Relaxed surfaces of Rb2ZrTe3O12 (R-3m)

Miller indices refer to the conventional cell with roughly a = 7.2 Å, c = 18.2 Å. A slab's termination, or an adsorbate's site, needn't be the most stable one. Unless it was free, the lattice is the bulk crystal's, which may come from another functional.

A (10-11) slab (48 O, 8 Rb, 12 Te and 4 Zr atoms), relaxed in r2SCAN:
72
Lattice="7.3598 0 0 -0.2574 12.5954 0 0 0 27.7404" pbc="T T F"
Te 1.622 11.591 8.009
O 0.107 12.36 8.708
O 1.706 9.915 8.849
O 2.978 12.532 8.911
Rb 1.524 3.567 9.004
O 6.987 5.971 9.042
O 4.97 3.957 9.199
O 4.126 5.095 9.281
Rb 5.429 9.32 9.286
O 6.706 2.03 10.387
O 0.328 8.191 10.438
O 3.079 8.251 10.425
O 5.092 12.085 10.409
O 3.958 1.935 10.601
O 1.686 5.692 10.746
Zr 7.271 0.073 10.846
Te -0.11 6.282 10.797
Te 3.645 0.079 10.898
Zr 3.605 6.23 10.941
Te 1.683 9.424 10.863
Te 5.386 3.242 11.019
O 0.292 10.692 11.063
O 1.868 0.573 11.209
O 5.529 6.967 11.243
O 3.047 10.776 11.156
O 6.827 4.456 11.466
O 4.101 4.396 11.782
O 4.001 0.178 12.791
O 6.746 0.172 12.809
O 5.576 2.604 12.827
O 0.269 6.626 12.774
O 1.716 9.082 12.75
O 3.169 6.757 12.927
Rb 5.273 9.245 13.189
Rb 1.712 3.284 13.314
Te 1.671 7.401 13.839
Te 5.417 1.006 13.864
Rb 5.352 5.206 14.45
Rb 1.482 11.564 14.478
O 0.302 8.293 14.798
O 4.076 1.828 14.858
O 6.836 1.795 14.879
O 1.769 5.812 14.947
O 2.989 8.396 14.946
O 5.092 11.963 14.914
O 1.708 1.545 16.06
O 0.356 3.934 16.162
O 3.148 4.148 16.483
O 5.118 7.955 16.504
O 6.551 10.383 16.472
O 3.761 10.361 16.596
Te 0.005 2.111 16.713
Zr 3.539 2.17 16.844
Zr 7.111 8.401 16.755
Te 3.351 8.471 16.829
Te 5.219 11.628 16.818
Te 1.644 5.278 16.894
O 0.143 6.471 16.921
O 6.93 0.235 17.147
O 4.143 0.218 17.321
O 5.637 2.646 17.292
O 3.011 6.668 17.277
O 1.639 9.066 17.284
O 2.276 2.082 18.478
Rb 5.541 5.246 18.496
Rb 1.535 11.741 18.473
O 0.861 2.09 18.552
O 1.44 4.875 18.631
O 3.77 8.715 18.823
O 5.34 11.167 18.812
O 6.657 8.597 18.923
Te 5.248 9.495 19.675

A (01-12) slab (24 O, 4 Rb, 6 Te and 2 Zr atoms), relaxed in r2SCAN with the first 11 atoms held:
36
Lattice="7.2299 0 0 0 7.3598 0 0 0 26.2137" pbc="T T F"
Te 1.807 2.162 11.905
Te 5.422 2.162 11.905
O 0 2.135 12.619
O 2.154 3.554 13.107
O 5.076 3.554 13.107
O 2.189 0.788 13.226
O 5.041 0.788 13.226
Rb 0 5.871 13.192
O 3.615 6.014 13.776
Te 3.615 0.386 14.484
Zr 3.615 4.066 14.484
O 1.421 4.412 8.061
O 5.99 6.32 8.238
Rb 3.695 2.894 8.292
O 5.792 4.913 8.267
O 7.046 2.168 8.672
Te 0.13 4.012 9.275
Zr 7.082 0.215 9.437
O 0.276 5.705 10.212
O 1.513 3.461 10.554
O 5.841 3.524 10.592
O 1.424 0.749 10.691
O 5.694 0.673 10.748
Rb 3.45 5.834 10.819
O 3.623 2.144 11.2
O 3.625 2.134 15.115
Rb 7.222 2.159 15.515
O 2.178 0.045 15.751
O 5.018 0.031 15.771
O 2.005 4.427 15.792
O 5.136 4.513 15.878
O 7.226 6.257 16.043
Te 1.711 5.89 16.896
Te 5.438 5.967 17.008
O 3.476 5.966 17.605
O 0.876 5.597 18.46

A (12-38) slab (84 O, 14 Rb, 21 Te and 7 Zr atoms), relaxed in r2SCAN with the first 49 atoms held:
126
Lattice="10.3169 0 0 0.1836 16.2241 0 0 0 27.4316" pbc="T T F"
O 4.278 2.377 11.71
O 7.007 10.478 11.766
O 1.757 1.748 12.08
O 9.528 9.808 12.056
O 6.276 4.229 12.205
Zr 0.367 0.229 12.317
Rb 9.438 4.284 12.314
Te 0.459 8.341 12.317
Rb 1.797 12.399 12.32
O 8.955 12.377 12.278
O 2.28 4.305 12.357
O 4.959 12.454 12.429
O 1.707 6.874 12.578
O 9.478 14.935 12.554
O 4.228 6.205 12.868
O 6.957 14.306 12.924
Te 2.992 2.674 13.137
Te 8.243 10.787 13.137
O 9.528 7.267 13.349
O 1.94 15.368 13.405
O 7.007 6.638 13.72
O 4.462 14.699 13.696
O 1.209 9.119 13.845
O 3.705 1.043 13.917
Rb 6.863 1.065 13.959
Zr 5.618 5.12 13.956
Rb 4.372 9.174 13.954
O 7.53 9.196 13.996
Te 5.709 13.232 13.956
O 10.026 1.12 14.068
O 4.228 3.601 14.193
O 6.957 11.765 14.217
O 9.478 11.095 14.507
O 1.707 2.972 14.563
Te 8.243 7.565 14.776
Te 3.176 15.677 14.776
O 7.007 4.034 15.045
O 4.462 12.157 14.989
O 9.528 3.365 15.335
O 1.94 11.529 15.359
O 6.46 14.009 15.484
Te 0.459 1.898 15.596
O 8.955 5.934 15.556
Rb 1.797 5.955 15.598
Zr 0.551 10.01 15.596
O 2.463 14.086 15.635
Rb 9.622 14.064 15.593
O 4.959 6.01 15.707
O 9.478 8.491 15.833
O 9.472 8.231 8.113
Te 3.199 12.027 8.082
Te 8.169 3.907 8.31
O 2.005 13.415 8.304
O 7.268 1.666 8.371
O 9.455 5.279 8.536
O 4.515 9.554 8.636
O 2.012 8.236 8.74
O 9.44 0.207 8.864
Zr 0.233 7.04 8.944
Te 0.431 14.883 9.031
O 4.811 2.733 9.153
O 2.163 10.881 9.197
O 5.731 9.954 9.283
Rb 9.399 10.66 9.271
O 4.469 12.603 9.309
Rb 1.998 3.006 9.412
O 9.198 2.874 9.533
O 6.973 4.539 9.657
Te 8.132 1.18 9.922
Te 3.008 9.207 9.964
O 9.614 13.691 10.034
O 1.776 5.727 10.104
O 4.342 5.016 10.427
O 7.036 13.018 10.45
O 1.38 15.504 10.508
O 7.585 15.638 10.532
Te 5.529 3.46 10.641
Rb 6.791 7.427 10.705
Zr 5.593 11.506 10.707
O 9.958 7.547 10.823
O 3.781 7.663 10.804
Rb 4.612 15.805 10.863
O 6.793 1.984 11.041
O 1.559 9.445 11.214
O 3.949 10.336 11.171
O 9.251 1.261 11.407
Te 3.008 5.935 11.467
Te 8.23 14.022 11.473
O 1.693 0.415 15.848
O 7.035 7.845 16.225
O 4.369 15.961 16.163
Te 8.239 4.378 16.431
Te 3.173 12.451 16.411
O 6.643 0.74 16.499
O 9.473 0.751 16.55
O 1.957 8.764 16.575
O 4.695 8.547 16.752
Rb 6.963 10.768 17.014
Rb 4.486 2.545 17.228
O 1.143 2.579 17.219
Te 5.696 6.852 17.238
O 3.931 10.863 17.203
Zr 5.947 15.088 17.217
O 6.881 5.306 17.498
O 10.221 10.72 17.455
O 7.938 2.877 17.626
O 9.536 4.837 17.745
O 4.367 13.579 17.652
Te 7.965 0.868 17.832
Te 3.246 9.12 17.843
O 3.832 6.333 17.938
O 1.922 12.738 17.857
O 7.996 15.215 17.884
O 5.673 13.135 18.064
Rb 1.181 15.54 18.631
Rb 9.088 7.388 18.723
O 5.455 0.141 18.805
Zr 10.143 3.125 18.776
O 3.324 7.353 18.795
O 6.271 7.614 18.776
O 9.763 13.163 18.773
Te 0.565 11.758 18.891
O 6.468 1.091 19.16
O 9.248 1.24 19.173
O 2.413 9.884 19.255
O 0.726 3.692 20.184

A (01-18) slab (60 O, 10 Rb, 15 Te and 5 Zr atoms), relaxed in r2SCAN with the first 34 atoms held:
90
Lattice="7.2299 0 0 0 17.7631 0 0 0 26.6353" pbc="T T F"
Rb 3.615 3.986 11.724
Zr 0 6.205 11.72
Rb 3.615 8.425 11.717
Te 3.615 15.087 11.72
O 0 12.58 12.223
O 0 8.202 12.275
O 2.154 0.702 12.439
O 5.076 0.702 12.439
O 2.189 14.029 12.512
O 5.041 14.029 12.512
Te 1.807 12.144 12.789
Te 5.422 12.144 12.789
O 1.461 5.823 13.139
O 5.769 5.823 13.139
O 1.426 10.259 13.066
O 5.804 10.259 13.066
O 3.615 16.087 13.302
O 3.615 11.708 13.354
Zr 3.615 0.32 13.857
Rb 0 2.539 13.854
Te 0 9.201 13.857
Rb 0 15.864 13.861
O 3.615 2.316 14.412
O 3.615 6.695 14.36
O 1.426 8.144 14.648
O 5.804 8.144 14.648
O 1.461 12.58 14.575
O 5.769 12.58 14.575
Te 1.807 6.259 14.925
Te 5.422 6.259 14.925
O 2.189 4.373 15.203
O 5.041 4.373 15.203
O 2.154 17.701 15.276
O 5.076 17.701 15.276
O 2.139 7.175 7.203
Rb 7.144 9.168 7.243
O 3.6 11.05 7.243
O 4.785 7.68 7.911
O 2.483 11.322 8.037
O 4.73 11.412 7.982
O 7.057 6.464 8.077
O 1.339 4.222 8.45
Te 1.686 6.077 8.542
O 5.623 4.274 8.68
Te 5.267 6.155 8.739
O 5.941 0.04 8.899
O 1.349 17.622 8.898
O 3.466 5.517 9.113
Rb 7.195 15.255 9.15
Te 7.154 3.128 9.501
Zr 3.62 12.136 9.709
O 3.616 0.702 10.113
O 3.627 14.032 10.092
O 1.423 6.806 10.244
O 1.403 2.184 10.409
O 5.551 6.601 10.514
Te 1.792 0.272 10.629
Te 5.437 0.3 10.644
O 5.797 2.245 10.601
O 0.078 4.362 10.9
O 2.191 16.103 10.943
O 5.029 16.121 10.913
O 2.191 11.673 10.981
O 5.043 11.66 10.982
O 7.228 17.601 11.315
O 0.056 10.194 15.428
O 7.227 5.788 15.464
Rb 3.776 10.211 15.719
Rb 3.595 14.326 15.719
Te 3.601 3.267 16.038
Zr 7.053 12.236 16.135
O 7.194 1.045 16.45
O 6.367 14.379 16.495
O 2.032 6.765 16.749
O 5.177 6.775 16.739
O 2.228 2.237 16.816
O 5.058 2.278 16.908
O 1.499 15.871 16.941
Te 5.49 0.374 17
Te 1.802 0.223 17.091
O 5.922 11.401 17.352
O 1.235 13.169 17.471
Rb 0.071 3.871 17.557
O 3.628 4.285 17.647
O 3.775 17.74 17.686
Zr 3.616 6.288 17.932
Rb 6.846 8.879 17.902
Te 0.297 14.771 17.901
O 6.299 16.946 18.137
O 3.735 7.069 19.538

A (01-18) slab (60 O, 10 Rb, 15 Te and 5 Zr atoms), relaxed in r2SCAN with the first 34 atoms held:
90
Lattice="7.2299 0 0 0 17.7631 0 0 0 26.6353" pbc="T T F"
Rb 3.615 3.986 11.724
Zr 0 6.205 11.72
Rb 3.615 8.425 11.717
Te 3.615 15.087 11.72
O 0 12.58 12.223
O 0 8.202 12.275
O 2.154 0.702 12.439
O 5.076 0.702 12.439
O 2.189 14.029 12.512
O 5.041 14.029 12.512
Te 1.807 12.144 12.789
Te 5.422 12.144 12.789
O 1.461 5.823 13.139
O 5.769 5.823 13.139
O 1.426 10.259 13.066
O 5.804 10.259 13.066
O 3.615 16.087 13.302
O 3.615 11.708 13.354
Zr 3.615 0.32 13.857
Rb 0 2.539 13.854
Te 0 9.201 13.857
Rb 0 15.864 13.861
O 3.615 2.316 14.412
O 3.615 6.695 14.36
O 1.426 8.144 14.648
O 5.804 8.144 14.648
O 1.461 12.58 14.575
O 5.769 12.58 14.575
Te 1.807 6.259 14.925
Te 5.422 6.259 14.925
O 2.189 4.373 15.203
O 5.041 4.373 15.203
O 2.154 17.701 15.276
O 5.076 17.701 15.276
Rb 7.223 9.109 7.115
O 3.597 11.074 7.231
O 2.222 7.237 7.286
O 4.876 7.604 7.717
O 2.481 11.332 8.027
O 4.724 11.433 7.967
O 7.147 6.483 8.1
O 1.459 4.263 8.501
O 5.644 4.311 8.599
Te 1.757 6.112 8.603
Te 5.336 6.173 8.708
O 1.308 17.671 8.898
O 5.938 17.73 8.901
O 3.538 5.651 9.235
Rb 7.218 15.23 9.196
Te 7.191 3.118 9.456
Zr 3.62 12.137 9.709
O 3.612 0.687 10.1
O 3.622 14.03 10.092
O 1.459 6.818 10.308
O 1.398 2.203 10.481
O 5.801 2.225 10.548
O 5.633 6.715 10.458
Te 1.786 0.293 10.635
Te 5.438 0.3 10.641
O 0.027 4.377 10.855
O 2.196 16.112 10.934
O 5.032 16.115 10.927
O 2.191 11.674 10.981
O 5.043 11.662 10.982
O 7.228 17.595 11.318
O 0.057 10.199 15.427
O 7.226 5.791 15.468
Rb 3.782 10.19 15.706
Rb 3.594 14.331 15.71
Te 3.6 3.267 16.037
Zr 7.062 12.24 16.127
O 7.193 1.047 16.456
O 6.36 14.37 16.498
O 5.175 6.776 16.74
O 2.228 2.235 16.816
O 2.031 6.765 16.75
O 5.057 2.277 16.909
O 1.493 15.869 16.935
Te 5.489 0.373 17
Te 1.802 0.226 17.09
O 5.935 11.385 17.35
O 1.232 13.17 17.468
Rb 0.07 3.871 17.556
O 3.626 4.283 17.647
O 3.775 17.739 17.688
Zr 3.614 6.286 17.932
Rb 6.883 8.854 17.882
Te 0.294 14.774 17.9
O 6.296 16.935 18.129
O 3.719 7.06 19.543

A (01-12) slab (24 O, 4 Rb, 6 Te and 2 Zr atoms), relaxed in r2SCAN:
36
Lattice="7.2299 0 0 0 7.3598 0 0 0 26.2137" pbc="T T F"
O 0.416 1.785 7.513
Te 2.149 2.039 7.881
O 2.094 3.557 9.022
O 2.184 0.674 9.301
O 4.803 2.547 9.421
Rb 0.106 5.974 9.406
O 5.01 1.141 9.518
O 3.825 5.939 9.882
Zr 3.597 3.865 10.479
Te 3.563 0.29 10.647
O 3.291 2.004 11.424
O 2.067 4.421 11.739
Rb 0.064 2.124 11.816
O 2.088 7.1 11.781
O 5.054 4.393 11.863
O 4.94 7.26 11.995
O 7.153 5.818 12.408
Te 1.742 5.69 13.077
Te 5.357 5.735 13.137
O 3.538 5.608 13.805
O 1.325 4.166 14.219
Rb 3.679 1.942 14.397
O 5.703 4.325 14.433
O 1.44 7.033 14.351
O 5.682 7.004 14.475
O 6.906 2.062 14.789
Te 7.178 3.776 15.567
Zr 7.212 0.201 15.734
O 0.21 5.487 16.332
O 1.395 2.925 16.696
O 1.188 1.519 16.793
Rb 3.721 5.452 16.808
O 5.799 3.392 16.913
O 5.709 0.509 17.192
Te 5.764 2.027 18.333
O 4.031 2.281 18.7

A (12-38) slab (84 O, 14 Rb, 21 Te and 7 Zr atoms), relaxed in r2SCAN with the first 48 atoms held:
126
Lattice="10.3169 0 0 0.1836 16.2241 0 0 0 27.1629" pbc="T T F"
O 6.823 3.302 11.812
O 4.278 11.362 11.788
O 1.026 5.782 11.937
Zr 5.434 1.783 12.048
Rb 4.188 5.838 12.046
Te 5.526 9.895 12.048
O 3.705 13.931 12.009
O 7.346 5.859 12.088
Rb 6.863 13.952 12.051
O 10.026 14.008 12.16
O 4.045 0.264 12.285
O 6.773 8.428 12.309
O 9.295 7.759 12.599
O 1.707 15.86 12.655
Te 8.059 4.228 12.868
Te 2.992 12.34 12.868
O 6.823 0.697 13.137
O 4.278 8.821 13.081
O 9.345 0.028 13.427
O 1.757 8.192 13.451
O 8.772 2.597 13.648
O 6.276 10.672 13.576
Rb 1.613 2.619 13.69
Zr 0.367 6.673 13.688
O 2.28 10.749 13.727
Rb 9.438 10.728 13.685
Te 0.459 14.785 13.688
O 4.775 2.674 13.799
O 9.295 5.154 13.925
O 1.707 13.318 13.949
O 4.228 12.649 14.239
O 6.773 4.526 14.295
Te 8.059 1.006 14.507
Te 2.992 9.118 14.507
O 9.528 13.711 14.72
O 1.757 5.588 14.776
O 4.278 4.918 15.066
O 7.007 13.082 15.09
O 1.209 15.563 15.216
Te 5.526 3.451 15.327
O 3.705 7.487 15.288
Rb 6.863 7.509 15.33
Zr 5.618 11.563 15.327
Rb 4.372 15.618 15.324
O 10.026 7.564 15.439
O 7.53 15.639 15.367
O 6.773 1.984 15.588
O 4.228 10.044 15.564
O 8.802 11.294 7.949
Te 8.045 13.43 7.928
Te 2.801 5.423 8.019
O 2.073 3.419 8.124
O 4.013 7.067 8.142
O 6.903 14.94 8.424
O 6.578 9.747 8.503
O 4.18 1.835 8.609
Te 5.381 0.187 8.741
O 9.885 4.287 8.881
O 1.338 11.934 8.921
Zr 5.429 8.186 8.966
O 9.382 14.071 9.027
Rb 3.971 12.489 9.127
Rb 7.11 4.179 9.168
O 3.976 4.585 9.25
O 6.935 12.469 9.172
O 1.652 6.121 9.367
Te 7.922 10.755 9.515
Te 2.943 2.773 9.683
O 4.381 15.295 9.77
O 6.715 7.056 9.884
O 9.321 6.519 10.145
O 1.788 14.661 10.136
O 6.265 0.917 10.221
O 8.636 9.037 10.194
Zr 0.461 12.941 10.201
O 2.172 1.051 10.304
Te 0.273 4.997 10.384
O 4.663 9.034 10.542
Rb 1.33 9.258 10.549
Rb 9.493 0.648 10.591
O 9.178 11.581 10.644
O 1.572 3.573 10.77
O 6.704 10.901 11.011
O 4.048 2.941 11.166
Te 8.078 7.455 11.224
Te 2.974 15.585 11.205
O 9.316 3.943 11.44
O 1.773 11.993 11.53
O 9.296 1.342 15.873
O 1.69 9.372 15.893
Te 8.274 14.007 16.144
Te 2.991 5.94 16.165
O 4.268 2.312 16.31
O 1.59 1.901 16.366
O 9.454 9.84 16.642
O 6.886 10.675 16.573
Zr 0.331 0.263 16.903
O 6.243 4.185 16.909
Te 0.387 8.332 17.047
Rb 9.44 4.629 17.058
O 8.797 12.463 17.089
O 4.702 12.6 17.107
O 1.697 6.813 17.223
O 9.498 15.003 17.188
O 2.58 4.329 17.306
Rb 1.325 11.956 17.329
O 4.298 6.305 17.497
Te 2.863 2.442 17.598
O 6.865 14.464 17.572
O 2.395 15.829 17.753
Te 8.23 10.606 17.939
O 3.267 0.466 18.027
O 9.492 7.336 18.023
Rb 4.433 8.961 18.447
O 1.265 9.221 18.411
Zr 5.042 4.675 18.529
Te 5.787 13.225 18.454
O 7.381 9.141 18.634
O 0.401 1.422 18.703
O 4.039 2.856 19.016
O 1.454 2.218 19.087
O 6.746 11.827 19.128
O 9.456 11.088 19.191
O 4.883 14.135 19.698
O 6.018 5.231 19.883
Rb 4.026 0.44 20.661

A (11-26) slab (60 O, 10 Rb, 15 Te and 5 Zr atoms), relaxed in r2SCAN with the first 33 atoms held:
90
Lattice="10.3169 0 0 -5.0666 11.4519 0 0 0 27.3969" pbc="T T F"
O -3.677 10.222 11.656
O -1.156 9.518 11.848
Te 2.625 2.303 11.896
O 1.34 6.539 11.944
Te 0.092 8.028 11.896
O 3.861 5.835 12.135
O 3.338 0.577 12.435
Rb 6.496 0.592 12.479
O 9.658 0.631 12.595
O -1.156 6.817 12.764
O 6.64 6.142 13.04
O 3.861 3.068 13.074
Zr 5.25 4.605 13.057
Te -2.442 10.331 13.057
O 1.34 2.393 13.351
O 0.842 8.579 13.519
Rb 4.004 8.618 13.635
O -3.154 8.634 13.68
O 6.64 3.375 13.979
Te 0.092 1.182 14.218
O -1.156 2.671 14.17
Te -2.442 6.908 14.218
O -3.727 11.144 14.266
O -1.206 10.44 14.458
O -1.729 5.182 14.757
Rb 1.43 5.197 14.802
O 4.592 5.236 14.918
O 4.094 11.423 15.086
Te 7.875 3.484 15.38
O -1.206 7.673 15.397
Zr 0.184 9.21 15.38
O 1.573 10.747 15.363
O 6.59 6.998 15.673
O -1.082 6.849 7.396
O 1.624 8.631 8.236
O 5.248 2.039 8.299
Rb 6.408 7.126 8.424
O 4.224 9.61 8.434
Zr 0.276 7.093 8.539
Te 7.478 1.28 8.605
O 6.556 4.438 8.694
O 5.417 9.956 9.151
O 1.759 11.028 9.184
Rb -1.251 11.178 9.247
O 1.369 5.544 9.328
O 9.198 1.111 9.421
O 3.943 4.82 9.496
Te 5.377 3.402 9.613
Te 2.669 9.287 9.66
O 3.293 7.479 10.116
O 6.935 2.144 10.19
O -0.708 7.49 10.269
O 3.986 2.232 10.525
O 1.424 1.446 10.743
Te 2.675 5.68 10.681
Zr 5.227 11.405 10.69
Rb -1.344 4.184 11.013
O 1.218 9.253 10.959
O 3.603 10.132 11.063
O 5.9 4.056 11.305
O 1.902 4.033 11.414
Rb 3.879 1.695 15.531
O 0.882 1.75 15.823
O 7.112 1.777 16.021
Te 7.891 0.106 16.505
Te 5.314 5.806 16.501
O 3.899 7.196 16.455
O 6.562 4.299 16.583
O 1.429 8.095 16.656
O -1.226 3.549 16.8
O 3.464 9.837 17.056
O 3.574 4.311 17.187
Rb -3.862 9.993 17.214
O -0.74 9.878 17.343
Zr 0.34 2.128 17.709
O 9.075 0.814 17.771
Rb -1.194 6.179 17.809
Te 2.912 8.149 17.831
O 6.487 0.254 18.01
O 5.603 5.979 18.276
O 1.784 1.227 18.356
O 0.947 4.054 18.511
O 2.072 6.455 18.62
Te 2.655 4.695 18.735
Te 0.334 10.38 18.748
Rb 5.989 3.062 19.106
O 4.121 8.296 19.131
O 1.492 9.013 19.181
O -0.475 11.102 20.15
O 3.493 4.177 20.219

A (10-14) slab (36 O, 6 Rb, 9 Te and 3 Zr atoms), relaxed in r2SCAN with the first 18 atoms held:
54
Lattice="7.2299 0 0 0 10.3169 0 0 0 25.6997" pbc="T T F"
O 3.615 4.408 11.629
O 0 6.979 11.71
Rb 3.615 1.246 11.751
Rb 0 3.821 11.757
Te 1.807 7.692 11.754
Te 5.422 7.692 11.754
O 3.615 8.404 11.798
O 0 0.659 11.879
O 2.154 6.456 13.116
O 5.076 6.456 13.116
O 1.426 8.977 13.16
O 5.804 8.977 13.16
Zr 3.615 5.067 13.593
Te 0 10.225 13.593
O 1.426 1.156 14.026
O 5.804 1.156 14.026
O 2.154 3.677 14.071
O 5.076 3.677 14.071
O 3.615 2.168 7.528
O 0 3.581 7.968
O 0 9.257 7.979
Te 1.811 2.749 8.073
Te 5.419 2.749 8.073
O 3.615 5.565 8.135
Rb 0 6.569 8.429
Rb 3.615 8.801 8.434
O 1.486 1.277 9.123
O 5.744 1.277 9.123
O 2.208 3.748 9.631
O 5.022 3.748 9.631
Zr 0 10.129 9.6
Te 3.615 5.138 9.909
O 2.201 6.405 10.321
O 5.029 6.405 10.321
O 1.507 8.907 10.387
O 5.723 8.907 10.387
Rb 3.615 8.852 15.083
O 3.615 1.666 15.309
Te 1.839 2.439 15.443
Te 5.391 2.439 15.443
O 0 9.422 15.351
O 0 3.08 15.517
O 3.615 5.886 15.515
Rb 0 5.811 16.518
O 1.496 1.143 16.804
O 5.734 1.143 16.804
O 2.257 3.698 16.825
O 4.973 3.698 16.825
Zr 0 10.231 17.137
Te 3.615 5.123 17.215
O 2.244 5.951 18.07
O 4.986 5.951 18.07
O 0.68 8.938 18.677
O 6.55 8.938 18.677

A (11-23) slab (48 O, 8 Rb, 12 Te and 4 Zr atoms), relaxed in r2SCAN with the first 29 atoms held:
72
Lattice="7.3598 0 0 3.5512 12.0085 0 0 0 27.7241" pbc="T T F"
O 3.536 2.848 11.569
O 8.129 2.829 11.692
O 9.565 8.933 12.287
O 7.105 10.541 12.31
O 4.339 10.457 12.402
Rb 5.813 4.81 12.54
O 2.135 0.687 12.794
Te 2.162 2.625 12.926
Te 3.937 8.63 12.926
Zr 7.617 8.63 12.926
O 2.188 4.564 13.058
Rb 5.871 0.44 13.312
O 3.536 6.802 13.45
O 8.129 6.719 13.542
O 5.67 8.326 13.565
O 3.554 2.422 14.16
O 0.788 2.403 14.282
Te 2.162 5.89 14.478
O 3.536 9.377 14.674
O 8.129 9.358 14.797
O 6.014 3.454 15.392
O 3.554 5.061 15.414
O 8.147 4.978 15.506
Rb 5.813 11.34 15.644
O 2.135 7.216 15.899
Zr 4.066 3.15 16.03
Te 7.746 3.15 16.03
Te 9.521 9.155 16.03
O 9.548 11.093 16.162
O 5.035 1.11 8.277
O 6.379 1.424 8.264
Te 5.909 5.141 8.507
O 6.903 7.024 8.598
O 4.339 8.088 8.587
O 4.462 3.758 9.009
O 2.303 2.235 9.184
O 7.347 4.177 9.218
Rb 9.88 10.243 9.309
Te 4.074 2.089 9.848
Zr 7.666 2.136 9.787
Te 5.659 7.916 9.824
O 5.772 9.948 9.934
O 5.23 5.941 10.098
Rb 2.21 5.998 10.084
O 0.792 0.195 10.41
O 3.667 0.251 10.42
O 5.78 2.003 10.706
O 7.041 7.842 11.126
O 4.277 7.924 11.221
Te 5.75 11.333 11.297
Rb 5.817 7 16.089
O 7.358 1.386 16.73
O 2.124 2.878 16.726
O 4.635 1.331 16.875
O 3.513 8.967 17.309
O 8.072 8.98 17.355
Te 6.004 0.286 17.678
O 7.331 3.985 17.865
O 4.418 3.993 18.076
O 3.626 11.526 18.549
O 8.109 11.385 18.601
Rb 2.173 6.007 18.693
Rb 2.324 1.086 19.069
Te 5.924 3.565 19.057
O 5.976 1.693 19.215
Te 7.847 9.453 19.201
Zr 4.063 9.313 19.256
O 6.074 10.117 19.388
O 4.241 7.561 19.578
O 7.526 7.759 19.706
O 9.494 9.652 20.061
O 6.2 4.303 20.651

A (1 0 -1 10) slab (72 O, 12 Rb, 18 Te and 6 Zr atoms), relaxed in r2SCAN with the first 44 atoms held:
108
Lattice="7.2299 0 0 0 21.7334 0 0 0 26.4711" pbc="T T F"
O 0 14.559 11.29
O 2.154 7.158 11.443
O 5.076 7.158 11.443
Te 1.807 13.873 11.489
Te 5.422 13.873 11.489
O 1.461 20.588 11.536
O 5.769 20.588 11.536
O 3.615 13.188 11.689
Rb 3.615 1.794 11.922
O 0 1.285 12.242
O 2.189 18.2 12.347
O 5.041 18.2 12.347
Zr 3.615 6.013 12.362
O 2.189 15.559 12.378
O 5.041 15.559 12.378
Te 3.615 16.88 12.362
O 0 10.741 12.483
Rb 3.615 10.232 12.803
O 3.615 20.572 13.036
O 1.461 13.171 13.189
O 5.769 13.171 13.189
Te 1.807 19.886 13.236
Te 5.422 19.886 13.236
O 2.154 4.867 13.282
O 5.076 4.867 13.282
O 0 19.2 13.435
Rb 0 7.807 13.669
O 3.615 7.298 13.988
Te 0 1.159 14.109
O 1.426 2.48 14.094
O 5.804 2.48 14.094
Zr 0 12.026 14.109
O 1.426 21.572 14.124
O 5.804 21.572 14.124
O 3.615 16.754 14.229
Rb 0 16.245 14.549
O 0 4.851 14.782
O 2.154 19.184 14.935
O 5.076 19.184 14.935
Te 1.807 4.165 14.982
Te 5.422 4.165 14.982
O 1.461 10.88 15.029
O 5.769 10.88 15.029
O 3.615 3.48 15.181
O 4.565 1.268 7.187
O 3.61 16.397 7.406
O 2.784 4.065 7.588
Rb 4.6 11.151 8.006
O 5.753 8.626 8.077
Te 5.866 2.03 8.154
O 2.178 6.351 8.728
Rb 3.426 20.967 8.699
O 0.882 0.161 8.811
O 4.982 6.184 8.843
O 0.017 10.941 8.778
Te 3.639 4.887 8.912
Zr 3.609 15.684 9.04
O 5.074 3.577 9.106
O 3.495 8.641 9.481
O 5.596 1.015 9.746
O 1.417 1.219 9.716
Te 5.4 7.965 9.703
Te 1.789 7.853 9.826
O 2.046 14.611 9.776
O 5.174 14.601 9.767
O 7.226 7.203 9.918
O 3.616 17.106 10.493
Zr 7.228 0.047 10.645
Te 7.203 10.903 10.572
O 5.745 12.193 10.648
Rb 0.003 17.299 10.634
O 3.241 4.652 10.716
O 1.376 9.501 10.665
O 5.746 9.555 10.742
O 1.455 12.179 10.688
Rb 0.059 4.385 11.182
Rb 3.674 13.653 15.289
O 2.131 8.483 15.729
Rb 3.618 0.739 15.838
O 2.13 5.845 15.823
O 5.07 5.859 15.783
O 4.991 8.538 15.806
O 6.856 13.387 15.755
Zr 3.613 17.991 15.826
Te 3.588 7.136 15.899
O 0.001 0.933 15.978
Te 5.404 10.185 16.645
O 3.611 10.835 16.553
O 1.559 3.437 16.704
O 5.661 3.427 16.696
O 1.981 17.024 16.725
Te 1.785 10.074 16.768
O 5.032 16.819 16.755
O 7.11 9.398 16.99
Zr 7.224 2.355 17.431
O 1.459 14.462 17.365
O 1.367 11.855 17.628
Te 0.024 13.151 17.559
O 3.632 7.097 17.693
O 5.793 11.688 17.743
O 4.497 17.878 17.66
Rb 7.041 18.805 17.772
Te 2.251 16.008 18.317
O 2.138 9.413 18.394
Rb 0.985 6.888 18.465
O 6.399 13.973 18.883
O 7.225 1.641 19.065
O 0.95 16.771 19.284
